Relaxed crystal structures

MgHfCl6 (P-31c), relaxed in r2SCAN+U+rVV10:
{"group": "P-31c", "cell": {"a": 6.299, "c": 11.703}, "sites": [["Hf", "2c", "1/3", "2/3", 0.25], ["Mg", "2a", 0, 0, 0.25], ["Cl", "12i", 0.0238, 0.3383, 0.1298]]}

ZrVCl6 (P-31c), relaxed in r2SCAN+D3:
{"group": "P-31c", "cell": {"a": 6.185, "c": 11.814}, "sites": [["Zr", "2c", "1/3", "2/3", 0.25], ["V", "2a", 0, 0, 0.25], ["Cl", "12i", 0.0119, 0.3318, 0.1296]]}
